Relaxed surfaces of GeZn2Se4 (I-4)

Miller indices refer to the conventional cell with roughly a = 5.5 Å, c = 11.3 Å. A slab's termination, or an adsorbate's site, needn't be the most stable one. Unless it was free, the lattice is the bulk crystal's, which may come from another functional.

A (001) slab with CO added as an adsorbate (1 C, 4 Ge, 1 O, 16 Se and 8 Zn atoms), relaxed in r2SCAN with the first 15 atoms held:
30
Lattice="7.7583 0 0 0 7.7583 0 0 0 25.0642" pbc="T T F"
Zn 5.819 5.819 6.896
Se 3.862 1.854 6.965
Se 0.017 2.025 6.965
Se 0.289 5.755 7.087
Se 3.59 5.882 7.087
Zn 0.014 0.181 8.514
Ge 3.816 0.154 8.502
Ge 0.063 3.726 8.502
Zn 3.865 3.698 8.514
Se 5.906 4.008 9.927
Se 5.732 7.63 9.927
Se 1.978 0.154 10.013
Se 1.901 3.725 10.013
Zn 5.819 1.94 11.282
Zn 1.94 5.819 11.282
Se 7.581 5.878 12.513
Se 0.12 1.874 12.62
Se 3.743 2.007 12.621
Se 3.986 5.761 12.637
Zn 7.589 3.932 14.016
Ge 7.647 7.7 14.029
Zn 3.998 0.035 14.086
Ge 3.958 3.871 14.097
Se 1.951 4.139 15.483
Se 1.863 7.593 15.467
Se 5.739 3.955 15.581
Se 5.924 7.724 15.576
Zn 1.259 2.005 16.019
C 7.385 1.971 17.325
O 6.848 1.947 18.32

A (001) slab (4 Ge, 16 Se and 8 Zn atoms), relaxed in r2SCAN with the first 15 atoms held:
28
Lattice="7.7583 0 0 0 7.7583 0 0 0 25.0642" pbc="T T F"
Zn 5.819 5.819 6.896
Se 3.862 1.854 6.965
Se 0.017 2.025 6.965
Se 0.289 5.755 7.087
Se 3.59 5.882 7.087
Zn 0.014 0.181 8.514
Ge 3.816 0.154 8.502
Ge 0.063 3.726 8.502
Zn 3.865 3.698 8.514
Se 5.906 4.008 9.927
Se 5.732 7.63 9.927
Se 1.978 0.154 10.013
Se 1.901 3.725 10.013
Zn 5.819 1.94 11.282
Zn 1.94 5.819 11.282
Se 4.035 5.781 12.55
Se 0.13 1.852 12.635
Se 3.751 2.031 12.637
Se 7.608 5.857 12.556
Zn 4.065 7.746 14.047
Ge 4.035 3.945 14.063
Zn 7.582 3.89 14.052
Ge 7.607 7.698 14.062
Se 2.007 4.169 15.482
Se 1.882 7.47 15.473
Se 5.737 3.898 15.6
Se 5.905 7.741 15.599
Zn 1.953 1.94 15.673
